Relaxed point defects in Ca3Zn2Be4As6 (C2/m)

Each is one defect in a periodic cell, named by the atoms that it adds and removes. Nearby atoms may have rearranged, and its site needn't be the most stable one. Unless it was free, the lattice is the bulk crystal's, which may come from another functional.

One As vacancy (As23Be16Ca12Zn8, charge +3), loosely relaxed in r2SCAN+rVV10:
59
Lattice="-3.4374 5.929 -6.8562 -3.4374 -5.929 -6.8562 -10.2567 5.929 6.8047" pbc="T T T"
Be -5.773 -1.999 -11.167
Be -6.034 1.555 -10.981
Be -8.052 2.006 -9.447
Be -4.577 3.959 -9.113
As -5.768 2.1 -8.851
As -5.798 -2.075 -8.82
As -9.219 3.866 -8.779
As -9.026 0.014 -8.745
Ca -3.578 -1.951 -6.955
Ca -6.889 -0.002 -6.885
Ca -10.279 1.948 -6.887
Ca -13.67 3.993 -6.916
Ca -6.907 3.967 -6.85
As -4.714 -0.038 -5.057
As -14.947 5.947 -5.074
As -8.128 5.922 -5.059
As -4.541 -3.859 -4.995
As -7.927 -2.079 -4.997
As -7.959 2.056 -4.977
As -4.526 3.846 -5.019
As -11.372 3.858 -4.974
Zn -9.121 -0.018 -4.39
Zn -5.753 5.884 -4.381
Be -5.737 -1.998 -4.256
Be -12.544 1.993 -4.256
Be -5.736 1.987 -4.303
Be -9.155 3.945 -4.31
Zn -12.56 5.913 -4.33
Be -9.1 7.904 -4.335
Zn -2.501 0.346 -4.245
Be -7.982 -1.962 -2.634
Be -7.984 2.003 -2.607
Be -11.384 3.95 -2.61
Be -4.58 3.954 -2.639
Zn -7.977 5.942 -2.562
Be -11.402 7.867 -2.607
Zn -4.611 -0.009 -2.506
Zn -11.384 0.052 -2.522
Zn -14.8 5.907 -2.548
As -5.765 2.081 -1.952
As -9.18 8.03 -1.975
As -12.626 9.79 -2.01
As -9.003 0.013 -1.88
As -2.141 -0.03 -1.903
As -12.584 2.093 -1.896
As -9.185 3.884 -1.908
As -12.427 5.903 -1.833
Ca -10.182 6.049 -0.157
Ca -10.22 1.933 -0.088
Ca -6.839 3.99 -0.054
Ca -13.679 0.036 -0.037
Ca -6.845 -0.004 -0.04
Ca -3.461 1.94 -0.04
Ca -13.662 7.852 -0.046
As -8.129 5.927 1.812
As -11.306 8.004 1.84
As -7.923 2.055 1.867
Be -8.602 3.967 2.709
Be -11.338 7.938 4.241

One As vacancy (As23Be16Ca12Zn8, charge -3), loosely relaxed in r2SCAN+rVV10:
59
Lattice="-3.4374 5.929 -6.8562 -3.4374 -5.929 -6.8562 -10.2567 5.929 6.8047" pbc="T T T"
Be -5.713 -1.988 -11.139
Be -5.874 2.135 -11.131
Be -7.993 2.013 -9.417
As -5.78 -2.074 -8.759
As -9.199 3.912 -8.776
As -9.038 0.027 -8.695
As -5.783 2.074 -8.683
Ca -6.879 0.012 -6.854
Ca -10.293 2.014 -6.865
Ca -6.833 4.04 -6.902
Ca -3.422 -1.936 -6.796
Ca -3.429 1.927 -6.777
Ca -13.731 4.038 -6.813
As -8.006 -2.059 -4.976
As -4.738 0.002 -5.045
As -7.959 2.132 -4.981
As -11.383 3.944 -4.975
As -15.024 6.031 -5.027
As -8.184 5.963 -5.026
As -4.628 -3.849 -4.931
As -4.538 3.879 -4.925
Zn -9.164 0.065 -4.38
Be -12.625 2.068 -4.352
Zn -5.798 5.94 -4.371
Zn -12.62 6.027 -4.378
Be -5.791 -1.908 -4.327
Be -5.743 1.954 -4.333
Be -9.176 3.993 -4.311
Be -9.211 7.949 -4.283
Be -7.982 -1.943 -2.593
Zn -4.418 0.013 -2.64
Be -7.979 2.013 -2.611
Be -11.426 3.971 -2.587
Be -4.563 3.965 -2.567
Be -11.414 7.955 -2.579
Zn -11.419 0.011 -2.519
Zn -14.855 5.955 -2.519
Zn -8.002 5.974 -2.505
As -12.633 2.091 -1.972
As -9.187 3.888 -1.965
As -9.022 0.05 -1.855
As -2.103 -0.043 -1.921
As -5.759 2.08 -1.926
As -12.438 5.953 -1.881
As -9.192 8.047 -1.91
As -12.569 9.799 -1.84
Ca -3.404 1.915 -0.055
Ca -0.039 0.019 0.005
Ca -6.871 0.068 -0.027
Ca -10.368 2.116 0.039
Ca -6.886 4.016 -0.017
Ca -10.309 5.937 0.038
As -8.092 6.029 1.817
As -7.988 2.165 1.902
Zn -11.404 3.923 1.898
As -11.376 7.999 1.857
Be -9.237 4.109 2.565
Be -11.416 7.847 4.144
Be -11.312 3.899 4.23

One As vacancy (As23Be16Ca12Zn8, charge -1), loosely relaxed in r2SCAN+rVV10:
59
Lattice="-3.4374 5.929 -6.8562 -3.4374 -5.929 -6.8562 -10.2567 5.929 6.8047" pbc="T T T"
Be -5.857 2.168 -10.968
Be -7.985 2.006 -9.404
As -9.189 3.876 -8.756
As -5.746 -2.018 -8.738
As -8.999 0.002 -8.698
As -5.749 2.026 -8.738
Ca -6.826 -0.001 -6.851
Ca -10.284 1.946 -6.86
Ca -13.638 4.004 -6.859
Ca -6.853 3.99 -6.86
Ca -10.384 5.931 -6.8
Ca -16.978 5.93 -6.71
As -7.919 -2.069 -4.973
As -4.666 0.001 -4.988
As -7.921 2.064 -4.974
As -8.13 5.929 -5.029
As -4.524 -3.84 -4.947
As -11.329 3.778 -4.949
As -4.526 3.839 -4.945
Zn -12.828 5.925 -4.755
Zn -9.172 -0.003 -4.412
Be -5.73 -1.959 -4.26
Zn -2.264 0.002 -4.314
Be -12.528 1.974 -4.29
Be -5.731 1.962 -4.26
Be -9.141 3.909 -4.298
Zn -5.729 5.931 -4.342
Be -9.145 7.951 -4.297
Be -2.422 3.765 -4.112
Zn -15.033 5.933 -3.404
Be -7.969 -1.978 -2.603
Be -7.971 1.982 -2.607
Be -11.415 3.99 -2.642
Be -11.419 7.87 -2.639
Zn -11.398 0.004 -2.546
Zn -4.505 0.004 -2.462
Be -4.546 3.927 -2.547
Zn -7.965 5.936 -2.519
As -12.539 5.931 -2.068
As -8.99 0.003 -1.929
As -12.582 2.067 -1.886
As -5.755 2.062 -1.9
As -9.172 3.864 -1.925
As -9.177 8.006 -1.925
As -12.578 9.8 -1.882
As -2.079 0.001 -1.771
Ca -13.689 4.029 -0.092
Ca -10.351 5.932 -0.124
Ca -13.687 7.83 -0.091
Ca -10.2 1.921 -0.002
Ca -3.416 1.943 -0.005
Ca -6.846 3.988 -0.004
As -8.161 5.929 1.795
As -7.896 2.148 1.907
As -11.341 3.829 1.889
As -11.344 8.033 1.889
Be -9.086 3.958 2.564
Be -11.363 3.935 4.281
Be -11.365 7.925 4.28

One interstitial Be atom (As24Be17Ca12Zn8, charge +2), loosely relaxed in r2SCAN+rVV10:
61
Lattice="-3.4374 5.929 -6.8562 -3.4374 -5.929 -6.8562 -10.2567 5.929 6.8047" pbc="T T T"
Be -5.803 -1.889 -11.192
Be -5.766 2.032 -11.129
Be -8.001 1.975 -9.455
As -5.706 -2.085 -8.812
As -5.775 2.07 -8.767
As -9.207 3.862 -8.775
As -8.996 -0.007 -8.716
Ca -13.719 4.017 -6.964
Ca -6.848 0.012 -6.85
Ca -10.269 1.943 -6.905
Ca -3.463 1.98 -6.871
Ca -6.901 3.966 -6.852
Ca -3.426 -1.906 -6.797
Ca -3.47 5.934 -6.842
As -14.989 5.97 -5.091
As -4.53 -3.848 -4.968
As -7.928 -2.078 -4.978
As -4.687 0.04 -5.029
As -7.968 2.077 -4.966
As -4.543 3.878 -4.982
As -8.151 5.919 -5.032
As -11.447 3.83 -4.935
Zn -9.11 -0.016 -4.383
Be -12.47 1.826 -4.442
Zn -5.75 5.949 -4.36
Zn -12.604 5.977 -4.395
Be -5.719 -1.969 -4.29
Zn -2.325 0.003 -4.287
Be -5.735 1.998 -4.291
Be -9.144 7.902 -4.296
Be -9.146 3.947 -4.247
Be -13.664 3.51 -3.509
Be -7.98 -1.971 -2.609
Zn -11.378 0.01 -2.616
Be -7.974 1.997 -2.609
Be -4.559 3.948 -2.64
Be -11.332 4.046 -2.55
Zn -14.802 5.981 -2.553
Be -11.38 7.961 -2.626
Zn -4.589 -0.005 -2.52
Be -1.234 1.856 -2.462
Zn -7.959 5.959 -2.53
As -12.645 2.115 -1.976
As -12.605 9.832 -1.953
As -9.018 0.039 -1.872
As -5.745 2.081 -1.935
As -9.157 3.884 -1.91
As -12.415 5.976 -1.863
As -9.18 8.021 -1.93
As -2.196 -0.055 -1.807
Ca -10.244 5.93 -0.058
Ca -6.85 0.011 -0.049
Ca -3.438 1.936 0.004
Ca -10.242 1.987 -0.027
Ca -6.802 3.953 -0.049
As -8.067 5.859 1.759
As -7.932 2.061 1.866
As -11.355 3.894 1.858
As -11.315 8.035 1.875
Be -9.148 3.924 2.54
Be -11.377 3.932 4.222

As in place of one Be atom (As25Be15Ca12Zn8, charge +3), loosely relaxed in r2SCAN+rVV10:
60
Lattice="-3.4374 5.929 -6.8562 -3.4374 -5.929 -6.8562 -10.2567 5.929 6.8047" pbc="T T T"
Be -5.765 -1.989 -11.151
Be -5.808 1.868 -11.221
Be -8.13 2.037 -9.528
As -5.818 -2.096 -8.776
As -5.878 1.982 -8.791
As -9.233 3.877 -8.78
As -8.978 0.037 -8.73
Ca -3.509 -1.956 -6.877
Ca -10.269 1.959 -6.872
Ca -3.436 -5.899 -6.827
Ca -6.912 -0.043 -6.778
Ca -13.616 4.007 -6.813
Ca -6.943 3.971 -6.819
As -4.714 -0.002 -5.05
As -14.971 5.913 -5.071
As -4.554 -3.865 -4.992
As -11.352 3.861 -4.956
As -4.525 3.853 -5.03
As -8.138 5.928 -5.019
As -7.963 -2.063 -4.944
As -7.962 2.07 -4.949
Zn -9.154 0.01 -4.355
Zn -2.363 0.1 -4.43
Zn -12.57 5.924 -4.379
Zn -5.743 5.898 -4.379
Be -5.739 -1.981 -4.29
Be -12.564 1.994 -4.311
Be -5.732 1.999 -4.315
Be -9.152 3.952 -4.272
Be -9.145 7.914 -4.297
Be -11.376 7.745 -2.718
Be -8.016 -1.965 -2.598
Zn -4.642 -0.006 -2.561
Zn -11.367 0.067 -2.581
Be -7.985 1.968 -2.584
Be -11.381 3.916 -2.611
Be -4.574 3.95 -2.635
Zn -14.786 5.833 -2.588
Zn -7.981 5.94 -2.533
As -12.424 9.725 -1.982
As -9.012 -0.001 -1.851
As -12.603 2.062 -1.918
As -5.747 2.084 -1.936
As -9.161 3.873 -1.883
As -12.424 5.878 -1.861
As -9.222 8.031 -1.935
As -2.234 0.094 -1.846
Ca -6.837 0.003 -0.034
Ca -10.235 1.909 -0.046
Ca -6.825 3.993 -0.034
Ca -10.237 5.985 -0.05
Ca -13.668 7.842 -0.034
Ca -3.488 1.989 0.07
As -7.904 2.04 1.832
As -8.091 5.95 1.79
As -11.343 8.019 1.848
As -11.325 3.855 1.943
Be -8.98 3.948 2.434
Be -11.349 7.959 4.175
As -11.353 3.94 4.34
